Relaxed structures from a DFT study of a regular Si-N bond near the interface of Si3N4 on the polar faces of GaN

They can include metastable forms and reference structures, such as a clean host or a free molecule. Learned potentials proposed many of the starting structures, and made any amorphous part.

A reaction's end (Ga75H23N146Si50), relaxed in r2SCAN:
294
Lattice="11.4786 0 0 -0.4415 11.4701 0 -0.2932 -0.2245 23.9293" pbc="T T T"
H 7.256 10.291 0.024
N 10.163 1.232 0.445
N 0.037 6.63 0.542
N 9.187 4.404 0.687
N 1.688 0.433 0.841
N 6.996 1.964 0.798
N 3.842 2.713 0.84
N 0.767 3.568 0.837
N 6.137 4.977 0.77
N 2.168 8.858 0.842
N 10.542 9.637 0.785
N 4.305 11.089 0.781
N 3.062 5.773 0.882
N 8.31 7.355 0.93
N 5.278 8.078 0.915
N 7.423 10.403 1.013
Ga 8.74 2.499 1.252
Ga 10.14 7.84 1.349
Ga 9.236 10.974 1.318
Ga 6.532 0.271 1.446
Ga 0.406 1.68 1.359
Ga 5.695 3.169 1.412
Ga 10.954 4.875 1.419
Ga 4.761 6.26 1.425
Ga 1.785 7.029 1.372
Ga 0.843 10.185 1.392
Ga 3.375 0.9 1.455
Ga 2.586 4.081 1.472
Ga 7.851 5.56 1.463
Ga 3.922 9.336 1.496
Ga 7.009 8.615 1.57
N 0.358 1.742 3.337
N 8.799 2.505 3.27
N 10.97 4.833 3.34
N 10.11 7.847 3.312
N 9.223 10.938 3.299
N 6.536 0.196 3.401
N 3.476 0.947 3.406
N 5.656 3.259 3.371
N 2.572 4 3.412
N 7.878 5.55 3.383
N 4.819 6.315 3.392
N 1.695 7.089 3.356
N 3.913 9.364 3.415
N 0.817 10.125 3.365
N 7.008 8.613 3.472
Ga 1.684 0.452 3.99
Ga 10.095 1.237 3.992
Ga 7.015 1.995 3.96
Ga 3.904 2.733 4.031
Ga 0.805 3.509 4
Ga 9.214 4.267 3.983
Ga 6.106 5.028 4.024
Ga 3.027 5.805 3.986
Ga -0.05 6.602 4.019
Ga 8.357 7.334 4.021
Ga 2.124 8.863 4.024
Ga 10.533 9.647 3.978
Ga 7.46 10.429 4.01
Ga 5.233 8.083 4.061
Ga 4.347 11.157 4.057
N 7.009 1.987 5.932
N 9.217 4.274 5.934
N 10.53 9.648 5.937
N 1.689 0.458 5.962
N 10.095 1.224 5.956
N 3.904 2.743 5.981
N 0.81 3.51 5.955
N 6.117 5.032 5.965
N 3.023 5.805 5.95
N -0.065 6.583 5.964
N 8.346 7.344 5.96
N 5.229 8.096 5.994
N 2.131 8.876 5.972
N 7.456 10.415 5.961
N 4.345 11.16 6
Ga 6.561 0.209 6.601
Ga 3.447 0.965 6.623
Ga 0.381 1.732 6.626
Ga 8.765 2.492 6.587
Ga 5.675 3.243 6.594
Ga 2.578 4.023 6.602
Ga 10.981 4.788 6.593
Ga 7.887 5.552 6.566
Ga 4.786 6.299 6.601
Ga 1.714 7.086 6.595
Ga 10.105 7.878 6.603
Ga 7.006 8.625 6.577
Ga 3.896 9.371 6.613
Ga 0.81 10.152 6.622
Ga 9.218 10.912 6.611
N 8.76 2.497 8.539
N 5.668 3.237 8.545
N 10.994 4.791 8.544
N 7.881 5.566 8.502
N 4.79 6.289 8.547
N 1.719 7.089 8.536
N 6.998 8.628 8.521
N 6.548 0.195 8.562
N 3.446 0.967 8.578
N 0.39 1.728 8.598
N 2.578 4.019 8.56
N 10.111 7.905 8.552
N 3.893 9.357 8.552
N 0.818 10.15 8.593
N 9.216 10.91 8.571
Ga 9.206 4.301 9.129
Ga -0.053 6.601 9.14
Ga 8.336 7.355 9.121
Ga 5.235 8.083 9.141
Ga 10.087 1.228 9.197
Ga 6.994 1.979 9.19
Ga 3.898 2.751 9.218
Ga 0.834 3.515 9.243
Ga 6.13 5.018 9.158
Ga 3.014 5.801 9.2
Ga 2.135 8.86 9.223
Ga 7.445 10.398 9.188
Ga 4.319 11.142 9.177
Ga 1.708 0.443 9.285
Ga 10.547 9.681 9.285
N 8.345 7.377 11.036
N 10.064 1.243 11.136
N 9.199 4.341 11.052
N 6.142 4.985 11.108
N 3.005 5.802 11.145
N -0.059 6.635 11.058
N 5.246 8.047 11.076
N 4.277 11.094 11.113
N 6.994 1.961 11.157
N 3.897 2.757 11.173
N 0.828 3.527 11.24
N 2.146 8.833 11.18
N 7.431 10.394 11.156
N 1.718 0.429 11.268
N 10.555 9.743 11.318
Ga 6.477 0.155 11.714
Ga 8.774 2.565 11.698
Ga 10.961 4.868 11.654
Ga 7.871 5.623 11.715
Ga 4.798 6.252 11.704
Ga 10.092 7.898 11.731
Ga 6.999 8.587 11.702
Ga 5.669 3.218 11.776
Ga 1.676 7.051 11.817
Ga 3.933 9.283 11.751
Ga 3.491 0.965 11.864
Ga 0.351 1.712 11.854
Ga 2.604 4.053 11.924
Ga 9.127 11 11.869
Ga 0.929 10.104 12.011
H 3.771 1.121 13.446
H 0.204 1.52 13.391
N 6.102 -0.013 13.545
N 8.947 2.949 13.55
N 10.793 5.199 13.585
N 8.081 5.774 13.632
N 5.011 6.099 13.6
N 9.996 7.819 13.628
N 6.983 8.28 13.591
N 1.401 7.124 13.739
N 4.058 8.678 13.742
N 2.95 4.271 13.798
N 9.026 -0.011 13.931
N 5.579 3.132 13.864
H -0.015 4.534 14.004
N 1.567 9.812 13.958
H 6.551 3.38 14.087
Si 9.149 4.571 14.081
Si 8.4 7.418 14.147
H 4.263 9.616 14.124
Si 5.495 7.607 14.193
Si -0.219 6.835 14.263
H 0.444 2.656 14.449
Si 4.556 4.645 14.354
Si 2.383 8.332 14.48
H 9.324 10.962 14.48
Si 5.593 1.321 14.569
Si 6.959 11.167 14.616
Si 8.833 1.709 14.708
N 0.549 3.394 15.15
N 7.253 1.367 15.274
Si 2.173 3.899 15.266
Si 0.893 10.593 15.251
N 1.519 0.8 15.504
N 9.201 4.323 15.748
N 10.668 10.639 15.676
N 3.366 2.73 15.846
N 4.654 0.449 15.901
N 10.094 1.83 15.908
N 5.693 7.642 15.905
N 8.467 7.854 15.854
N 6.588 10.167 15.925
N -0.39 6.783 16.012
N 4.708 4.825 16.085
Si 10.611 3.454 16.172
N 2.803 8.036 16.168
Si -0.105 0.799 16.28
Si 3.019 1.169 16.278
H 9.041 5.112 16.36
N 1.951 5.248 16.397
Si 7.037 8.581 16.441
Si 9.802 7.579 16.896
Si 4.374 7.92 16.899
N 1.287 10.022 16.893
Si 5.27 10.857 16.916
Si 4.537 3.333 16.978
H 6.421 2.051 17.059
Si 0.497 5.746 17.15
Si 3.446 5.385 17.201
Si -0.366 10.191 17.297
N 4.248 9.57 17.529
N 11.071 4.203 17.611
Si 2.51 9.161 17.599
N 5.696 2.352 17.716
H 6.805 6.038 17.838
N 2.595 1.343 17.928
N 10.299 8.911 17.938
N -0.145 0.31 18.003
N 9.391 6.428 18.086
N 4.064 6.69 18.098
N 6.856 0.113 18.17
N 3.497 3.992 18.196
N 7.087 8.76 18.152
H 2.047 0.603 18.34
H 8.745 2.129 18.646
N 0.595 6.744 18.582
Si 7.921 5.983 18.794
Si 2.669 2.724 18.936
Si 7.373 10.353 18.879
Si 10.059 3.879 19.05
Si 5.917 1.268 19.147
N 9.642 2.198 19.121
N 8.352 4.417 19.333
N 2.105 8.843 19.333
Si 10.363 0.678 19.419
Si 10.56 6.505 19.371
N 8.978 10.666 19.504
Si 10.107 9.29 19.642
Si 6.501 8.118 19.718
Si 4.274 6.269 19.821
N 4.978 -0.066 19.948
Si 1.597 7.26 19.931
N 1.291 3.02 19.96
N 3.803 2.299 20.131
N 10.924 4.971 20.075
N 5.426 4.897 20.168
N 7.495 6.852 20.249
N 2.555 5.847 20.251
N 9.891 7.766 20.314
N 4.893 7.92 20.265
N 6.641 9.749 20.317
N 6.396 2.467 20.366
Si 7.117 4.027 20.437
N 2.14 0.315 20.508
Si 1.121 4.648 20.606
N -0.03 9.883 20.594
Si 1.716 10.06 20.579
Si 3.775 0.735 20.798
Si 4.893 3.364 20.757
Si 4.784 9.737 20.798
N 10.989 0.931 21.136
Si 1.13 1.595 21.054
H -0.39 10.695 21.112
N 0.692 7.361 21.548
Si 8.691 7.366 21.471
H 0.152 8.225 21.507
N 3.139 9.883 21.668
Si 7.26 10.09 21.917
N 8.365 0.281 22.15
N 7.372 4.282 22.175
N 0.778 4.829 22.32
N 8.203 8.741 22.323
N 4.521 3.638 22.418
N 9.546 6.022 22.364
N 5.53 10.142 22.403
H 7.565 0.819 22.506
N 4.081 0.937 22.474
Si 9.806 1.255 22.501
N 1.679 2.299 22.537
N 10.128 3.03 22.522
H 3.426 7.491 22.482
H 5.545 6.114 22.565
Si -0.164 6.235 22.646
Si 8.975 4.389 22.838
H 3.255 6.849 22.819
Si 5.802 4.714 22.948
Si 3.432 2.404 23.048
Si 0.386 3.351 23.044
Si 4.053 10.825 22.959
H 10.18 9.398 23.693
H 7.959 7.286 23.849
H 5.021 7.901 23.825
H 1.931 8.631 23.75

A reaction's end (Ga75H23N146Si50), relaxed in r2SCAN:
294
Lattice="11.4786 0 0 -0.4415 11.4701 0 -0.2932 -0.2245 23.9293" pbc="T T T"
H 7.262 10.309 0.025
N 10.166 1.234 0.448
N 0.036 6.637 0.546
N 9.187 4.409 0.686
N 6.995 1.97 0.799
N 3.843 2.719 0.842
N 0.764 3.574 0.839
N 6.134 4.985 0.765
N 10.544 9.642 0.819
N 4.304 11.093 0.782
N 1.69 0.448 0.927
N 3.059 5.782 0.868
N 8.308 7.36 0.93
N 5.267 8.084 0.898
N 2.166 8.866 0.86
N 7.423 10.409 1.016
Ga 8.741 2.502 1.252
Ga 9.235 10.98 1.331
Ga 6.533 0.276 1.448
Ga 0.397 1.698 1.382
Ga 5.696 3.177 1.411
Ga 10.953 4.883 1.421
Ga 4.755 6.266 1.416
Ga 1.786 7.034 1.375
Ga 10.137 7.843 1.358
Ga 0.842 10.183 1.443
Ga 3.391 0.913 1.478
Ga 2.586 4.091 1.468
Ga 7.849 5.565 1.46
Ga 3.922 9.343 1.503
Ga 7.002 8.619 1.561
N 8.798 2.509 3.272
N 10.969 4.839 3.342
N 10.108 7.851 3.32
N 9.222 10.944 3.309
N 6.536 0.2 3.402
N 3.484 0.954 3.424
N 0.352 1.752 3.356
N 5.657 3.265 3.371
N 2.572 4.006 3.411
N 7.877 5.554 3.381
N 4.817 6.321 3.387
N 1.695 7.093 3.36
N 3.913 9.369 3.421
N 0.817 10.127 3.398
N 7.005 8.617 3.465
Ga 1.685 0.462 3.997
Ga 10.09 1.243 4.004
Ga 7.014 2 3.962
Ga 3.906 2.742 4.037
Ga 0.805 3.519 4.007
Ga 9.213 4.272 3.984
Ga 6.105 5.034 4.022
Ga 3.027 5.81 3.988
Ga -0.05 6.606 4.023
Ga 8.353 7.338 4.021
Ga 2.128 8.862 4.037
Ga 10.528 9.65 3.991
Ga 7.458 10.432 4.012
Ga 5.233 8.087 4.062
Ga 4.35 11.161 4.067
N 7.009 1.99 5.933
N 9.217 4.278 5.935
N 10.528 9.651 5.947
N 1.69 0.463 5.97
N 10.094 1.227 5.965
N 3.904 2.748 5.985
N 0.811 3.516 5.961
N 6.117 5.036 5.963
N 3.024 5.808 5.952
N -0.064 6.586 5.969
N 8.345 7.347 5.961
N 5.229 8.098 5.995
N 2.133 8.878 5.981
N 7.455 10.417 5.963
N 4.346 11.162 6.008
Ga 6.562 0.212 6.605
Ga 3.448 0.97 6.628
Ga 0.381 1.736 6.63
Ga 8.764 2.496 6.591
Ga 5.676 3.247 6.596
Ga 2.579 4.028 6.606
Ga 10.981 4.792 6.596
Ga 7.886 5.556 6.566
Ga 4.786 6.302 6.603
Ga 1.714 7.087 6.6
Ga 10.104 7.88 6.608
Ga 7.006 8.628 6.581
Ga 3.898 9.373 6.619
Ga 0.811 10.156 6.626
Ga 9.216 10.915 6.617
N 8.76 2.499 8.542
N 5.669 3.239 8.546
N 10.994 4.792 8.546
N 7.881 5.567 8.502
N 4.79 6.29 8.548
N 1.719 7.09 8.54
N 6.998 8.629 8.523
N 6.549 0.197 8.565
N 3.447 0.969 8.582
N 0.39 1.73 8.602
N 2.579 4.021 8.563
N 10.111 7.907 8.555
N 3.894 9.359 8.556
N 0.818 10.151 8.597
N 9.216 10.911 8.576
Ga 9.206 4.303 9.13
Ga -0.053 6.602 9.142
Ga 8.336 7.356 9.123
Ga 5.236 8.084 9.143
Ga 10.088 1.23 9.199
Ga 6.994 1.981 9.192
Ga 3.899 2.753 9.221
Ga 0.835 3.516 9.246
Ga 6.13 5.019 9.158
Ga 3.015 5.802 9.202
Ga 2.135 8.861 9.225
Ga 7.445 10.399 9.191
Ga 4.32 11.143 9.18
Ga 1.709 0.445 9.289
Ga 10.547 9.682 9.288
N 8.346 7.377 11.037
N 10.065 1.243 11.138
N 9.199 4.34 11.052
N 6.143 4.985 11.108
N 3.006 5.802 11.146
N -0.058 6.635 11.06
N 5.246 8.047 11.077
N 4.278 11.094 11.114
N 6.994 1.96 11.158
N 3.897 2.758 11.175
N 0.829 3.527 11.242
N 2.147 8.832 11.181
N 7.431 10.394 11.158
N 1.72 0.429 11.271
N 10.556 9.743 11.32
Ga 6.478 0.155 11.716
Ga 8.774 2.564 11.697
Ga 10.961 4.867 11.653
Ga 7.872 5.622 11.714
Ga 4.798 6.251 11.705
Ga 10.093 7.898 11.732
Ga 6.999 8.587 11.702
Ga 5.67 3.218 11.777
Ga 1.677 7.05 11.816
Ga 3.933 9.282 11.752
Ga 3.493 0.965 11.867
Ga 0.352 1.712 11.856
Ga 2.605 4.053 11.926
Ga 9.128 11 11.871
Ga 0.931 10.104 12.011
H 3.774 1.121 13.448
H 0.207 1.521 13.393
N 6.103 -0.014 13.546
N 8.944 2.947 13.548
N 10.793 5.194 13.584
N 8.08 5.769 13.629
N 5.013 6.096 13.6
N 9.996 7.814 13.629
N 6.983 8.277 13.589
N 1.402 7.121 13.738
N 4.06 8.675 13.741
N 2.952 4.27 13.799
N 9.026 -0.013 13.93
N 5.581 3.13 13.864
H -0.015 4.53 14.002
N 1.573 9.809 13.955
H 6.552 3.378 14.087
Si 9.149 4.567 14.08
Si 8.398 7.412 14.143
H 4.264 9.612 14.124
Si 5.496 7.604 14.192
Si -0.218 6.829 14.261
H 0.447 2.657 14.449
Si 4.558 4.643 14.355
Si 2.385 8.328 14.479
H 9.326 10.961 14.479
Si 5.595 1.32 14.57
Si 6.961 11.165 14.615
Si 8.834 1.708 14.706
N 0.552 3.394 15.152
Si 0.898 10.593 15.246
N 7.255 1.365 15.274
Si 2.176 3.899 15.267
N 1.525 0.799 15.5
N 9.202 4.321 15.747
N 10.673 10.64 15.663
N 3.369 2.731 15.847
N 8.462 7.841 15.849
N 4.656 0.45 15.901
N 10.096 1.83 15.901
N 5.693 7.639 15.902
N 6.592 10.163 15.924
N -0.388 6.774 16.009
N 4.712 4.824 16.086
Si 10.613 3.453 16.172
N 2.806 8.031 16.166
Si -0.102 0.799 16.27
Si 3.021 1.169 16.278
H 9.04 5.109 16.36
N 1.955 5.247 16.398
Si 7.037 8.576 16.438
Si 9.8 7.566 16.883
Si 4.377 7.917 16.899
N 1.287 10.018 16.89
Si 5.272 10.856 16.913
Si 4.541 3.333 16.979
H 6.424 2.051 17.061
Si 0.502 5.743 17.15
Si 3.451 5.384 17.202
Si -0.367 10.189 17.285
N 4.25 9.569 17.522
N 11.074 4.2 17.612
Si 2.513 9.157 17.592
N 5.699 2.354 17.718
H 6.81 6.033 17.838
N 2.592 1.344 17.926
N 10.286 8.903 17.904
N -0.148 0.309 17.988
N 9.397 6.423 18.084
N 4.069 6.687 18.1
N 6.852 0.112 18.166
N 3.499 3.992 18.198
N 7.084 8.756 18.151
H 2.041 0.605 18.335
N 0.604 6.743 18.584
H 8.744 2.131 18.65
Si 7.927 5.979 18.794
Si 2.674 2.722 18.937
Si 7.367 10.352 18.874
Si 5.917 1.267 19.149
N 9.645 2.196 19.118
Si 10.064 3.876 19.051
N 8.357 4.415 19.338
N 2.133 8.832 19.323
Si 10.364 0.672 19.407
Si 10.567 6.503 19.368
N 8.973 10.663 19.485
Si 10.095 9.279 19.598
Si 6.505 8.115 19.718
Si 4.28 6.269 19.825
Si 1.61 7.262 19.933
N 4.984 -0.068 19.951
N 1.299 3.021 19.966
N 3.812 2.293 20.126
N 10.931 4.97 20.075
N 5.43 4.893 20.17
N 7.501 6.851 20.247
N 2.566 5.853 20.271
N 9.897 7.767 20.309
N 4.899 7.913 20.273
N 6.642 9.745 20.316
N 6.402 2.466 20.37
Si 7.118 4.029 20.439
N 2.147 0.314 20.506
N -0.022 9.896 20.467
Si 1.126 4.648 20.613
Si 1.724 10.057 20.554
Si 3.779 0.731 20.798
Si 4.898 3.359 20.757
Si 4.784 9.729 20.801
H -0.391 10.686 21.012
N 10.99 0.923 21.131
Si 1.13 1.589 21.051
Si 8.697 7.368 21.468
H 0.139 8.218 21.491
N 0.703 7.372 21.554
N 3.148 9.872 21.659
Si 7.264 10.087 21.916
N 8.368 0.278 22.148
N 7.367 4.297 22.177
N 0.778 4.827 22.324
N 8.209 8.74 22.322
N 4.519 3.63 22.417
N 9.552 6.025 22.362
N 5.535 10.14 22.405
H 7.566 0.819 22.495
N 4.074 0.93 22.477
Si 9.808 1.253 22.496
N 1.671 2.286 22.543
N 10.124 3.029 22.521
H 5.495 6.117 22.564
Si -0.158 6.239 22.65
H 0.554 10.096 22.686
Si 8.973 4.394 22.838
Si 5.788 4.72 22.944
Si 3.43 2.4 23.05
Si 0.382 3.349 23.045
Si 4.055 10.819 22.958
H 0.737 10.71 23.088
H 10.204 9.41 23.726
H 7.964 7.291 23.848
H 5.011 7.917 23.807
H 1.914 8.654 23.767

A reaction's end (Ga75H23N146Si50), relaxed in r2SCAN:
294
Lattice="11.4786 0 0 -0.4415 11.4701 0 -0.2932 -0.2245 23.9293" pbc="T T T"
H 7.306 10.357 0.036
N 10.171 1.268 0.533
N 0.067 6.64 0.548
N 9.206 4.45 0.699
N 7.032 2.001 0.822
N 0.756 3.566 0.834
N 6.198 5.046 0.786
N 2.196 8.896 0.836
N 10.579 9.687 0.79
N 4.335 11.116 0.811
N 1.735 0.522 0.865
N 3.97 2.759 0.928
N 3.092 5.805 0.851
N 8.349 7.409 0.935
N 5.293 8.11 0.909
N 7.448 10.437 1.031
Ga 8.788 2.514 1.259
Ga 10.179 7.884 1.347
Ga 9.257 11.02 1.347
Ga 2.605 4.104 1.421
Ga 10.976 4.907 1.44
Ga 4.786 6.29 1.422
Ga 1.817 7.057 1.361
Ga 0.882 10.239 1.383
Ga 6.566 0.309 1.469
Ga 3.442 0.952 1.491
Ga 0.378 1.71 1.454
Ga 5.797 3.24 1.482
Ga 7.902 5.62 1.491
Ga 3.948 9.364 1.513
Ga 7.029 8.651 1.568
N 8.824 2.533 3.298
N 1.72 7.116 3.348
N 10.142 7.878 3.313
N 9.246 10.96 3.328
N 6.562 0.225 3.421
N 3.505 0.976 3.432
N 0.384 1.762 3.397
N 5.704 3.3 3.421
N 2.592 4.025 3.386
N 10.995 4.856 3.356
N 7.912 5.587 3.406
N 4.841 6.341 3.392
N 3.936 9.39 3.428
N 0.848 10.164 3.355
N 7.028 8.638 3.474
Ga 1.717 0.476 4.021
Ga 10.107 1.26 4.023
Ga 7.051 2.02 3.992
Ga 3.93 2.772 4.032
Ga 0.836 3.541 4.015
Ga 9.238 4.291 4.002
Ga 6.138 5.072 4.046
Ga 3.048 5.826 3.978
Ga -0.023 6.629 4.021
Ga 8.387 7.371 4.029
Ga 2.146 8.888 4.023
Ga 10.563 9.676 3.983
Ga 7.482 10.45 4.024
Ga 5.255 8.106 4.067
Ga 4.375 11.182 4.074
N 3.041 5.821 5.946
N 10.555 9.666 5.944
N 1.711 0.474 5.983
N 10.112 1.241 5.982
N 7.029 2.003 5.957
N 3.922 2.765 5.984
N 0.833 3.53 5.967
N 9.236 4.293 5.952
N 6.138 5.058 5.982
N -0.045 6.601 5.967
N 8.368 7.367 5.968
N 5.246 8.113 5.999
N 2.148 8.894 5.972
N 7.474 10.431 5.974
N 4.364 11.178 6.014
Ga 6.58 0.223 6.615
Ga 3.47 0.987 6.633
Ga 0.4 1.75 6.637
Ga 8.783 2.511 6.605
Ga 5.693 3.264 6.6
Ga 2.598 4.043 6.61
Ga 11.001 4.807 6.6
Ga 7.908 5.576 6.576
Ga 4.8 6.318 6.608
Ga 1.733 7.101 6.595
Ga 10.127 7.898 6.61
Ga 7.023 8.641 6.587
Ga 3.913 9.387 6.617
Ga 0.83 10.167 6.635
Ga 9.237 10.925 6.622
N 11.007 4.8 8.55
N 7.894 5.578 8.509
N 1.73 7.096 8.537
N 7.008 8.635 8.528
N 6.56 0.201 8.572
N 3.461 0.978 8.586
N 0.403 1.737 8.608
N 8.771 2.506 8.553
N 5.679 3.247 8.55
N 2.591 4.028 8.566
N 4.799 6.298 8.553
N 10.123 7.916 8.558
N 3.905 9.365 8.555
N 0.831 10.158 8.603
N 9.228 10.915 8.58
Ga 9.218 4.311 9.131
Ga -0.041 6.61 9.143
Ga 8.348 7.365 9.128
Ga 5.245 8.09 9.146
Ga 10.099 1.234 9.201
Ga 7.001 1.986 9.195
Ga 3.911 2.761 9.225
Ga 0.847 3.523 9.249
Ga 6.141 5.026 9.16
Ga 3.025 5.809 9.204
Ga 2.148 8.865 9.225
Ga 7.455 10.403 9.195
Ga 4.329 11.148 9.182
Ga 1.722 0.453 9.292
Ga 10.559 9.688 9.294
N 8.35 7.38 11.041
N 10.068 1.241 11.139
N 9.203 4.342 11.05
N 6.149 4.983 11.109
N 3.01 5.8 11.148
N -0.056 6.635 11.06
N 5.249 8.044 11.08
N 4.279 11.092 11.116
N 6.992 1.956 11.16
N 3.904 2.759 11.179
N 0.834 3.527 11.244
N 2.153 8.828 11.176
N 7.432 10.391 11.159
N 1.728 0.431 11.276
N 10.562 9.744 11.324
Ga 6.479 0.15 11.72
Ga 8.773 2.564 11.684
Ga 10.964 4.866 11.651
Ga 7.876 5.623 11.714
Ga 4.802 6.245 11.707
Ga 10.096 7.899 11.736
Ga 7 8.586 11.707
Ga 5.676 3.218 11.784
Ga 1.679 7.048 11.814
Ga 3.936 9.279 11.755
Ga 3.501 0.967 11.867
Ga 0.354 1.711 11.854
Ga 2.609 4.051 11.928
Ga 9.127 10.998 11.871
Ga 0.94 10.1 12.006
H 0.2 1.511 13.388
N 6.085 -0.04 13.547
H 3.804 1.131 13.454
N 8.91 2.943 13.533
N 10.783 5.183 13.579
N 8.074 5.765 13.631
N 5.013 6.078 13.602
N 9.991 7.806 13.631
N 6.975 8.269 13.595
N 1.396 7.106 13.734
N 4.059 8.652 13.74
N 2.956 4.255 13.801
N 9 -0.03 13.916
N 5.576 3.118 13.871
N 1.604 9.794 13.934
H -0.023 4.52 13.997
H 6.548 3.357 14.101
Si 9.136 4.556 14.074
Si 8.392 7.406 14.146
H 4.261 9.589 14.124
Si 5.488 7.587 14.191
Si -0.224 6.816 14.255
H 0.453 2.651 14.417
Si 4.558 4.628 14.364
Si 2.387 8.306 14.475
H 9.311 10.948 14.455
Si 5.566 1.298 14.563
Si 6.94 11.143 14.621
Si 8.806 1.693 14.677
N 0.553 3.379 15.13
Si 0.922 10.572 15.219
N 7.235 1.345 15.271
Si 2.174 3.884 15.263
N 1.53 0.78 15.479
N 10.687 10.597 15.58
N 9.194 4.295 15.74
N 10.099 1.809 15.826
N 4.629 0.429 15.902
N 3.354 2.714 15.857
N 5.665 7.616 15.901
N 8.447 7.831 15.854
N 6.568 10.143 15.934
N -0.394 6.755 15.999
Si 10.612 3.425 16.142
N 4.699 4.807 16.101
Si -0.114 0.764 16.18
N 2.786 8.012 16.167
Si 3.005 1.155 16.293
H 9.048 5.088 16.352
N 1.951 5.232 16.387
Si 7.007 8.547 16.44
Si 9.797 7.547 16.873
Si 4.354 7.899 16.906
N 1.279 10.011 16.876
Si 5.233 10.836 16.915
Si 4.518 3.317 16.991
H 6.381 2.017 17.07
Si 0.498 5.722 17.136
Si 3.432 5.366 17.213
Si -0.388 10.163 17.219
N 4.215 9.55 17.535
N 11.077 4.181 17.581
Si 2.484 9.137 17.602
N 5.668 2.333 17.731
H 6.795 6.036 17.822
N -0.199 0.285 17.882
N 10.308 8.877 17.886
N 2.573 1.328 17.952
N 9.391 6.403 18.067
N 4.034 6.676 18.113
N 6.784 0.082 18.172
N 3.467 3.97 18.21
N 7.003 8.705 18.151
H 2.02 0.581 18.343
H 8.622 2.227 18.305
N 0.599 6.704 18.581
N 9.495 2.197 18.823
Si 7.91 5.996 18.778
Si 7.29 10.299 18.847
Si 2.684 2.695 18.984
Si 10.009 3.857 18.973
Si 10.169 0.661 19.158
Si 5.886 1.258 19.173
N 8.343 4.436 19.316
N 2.084 8.817 19.347
N 8.903 10.599 19.347
Si 10.559 6.459 19.356
Si 10.082 9.263 19.579
Si 6.462 8.092 19.742
Si 4.259 6.246 19.837
Si 1.593 7.221 19.938
N 4.937 -0.06 19.999
N 10.91 4.903 20.044
N 1.326 2.96 20.071
N 5.426 4.897 20.144
N 3.835 2.299 20.169
N 7.497 6.853 20.242
N 2.542 5.806 20.288
N 9.904 7.738 20.283
N 4.86 7.895 20.305
N 6.607 9.73 20.324
N 6.435 2.471 20.36
Si 7.133 4.043 20.428
N 2.09 0.306 20.552
Si 1.092 4.594 20.634
N -0.071 9.87 20.557
Si 1.685 10.039 20.591
N 10.751 0.924 20.754
Si 4.949 3.363 20.763
Si 4.766 9.738 20.827
Si 3.726 0.744 20.859
Si 0.874 1.469 20.904
H -0.468 10.705 20.995
Si 8.71 7.357 21.456
H 0.119 8.141 21.517
N 0.702 7.303 21.559
N 3.12 9.895 21.702
Si 7.28 10.082 21.916
N 7.383 4.392 22.146
N 8.462 0.219 22.203
N 0.731 4.697 22.338
N 8.214 8.723 22.305
Si 9.95 1.249 22.398
N 4.766 3.65 22.443
N 9.574 6.033 22.367
N 5.537 10.145 22.422
N 4.062 0.947 22.532
N 9.945 3.054 22.485
N 0.572 1.664 22.612
H 2.434 2.915 22.65
H 5.527 6.202 22.589
H 7.722 0.757 22.672
Si -0.144 6.18 22.666
Si 8.936 4.431 22.841
Si 5.891 4.818 22.961
Si 4.071 10.832 22.991
Si 3.74 2.504 23.143
Si 0.122 3.27 23.063
H 1.135 1.086 23.3
H 1.974 8.67 23.744
H 10.198 9.449 23.699
H 5.037 7.945 23.819
H 7.997 7.338 23.852
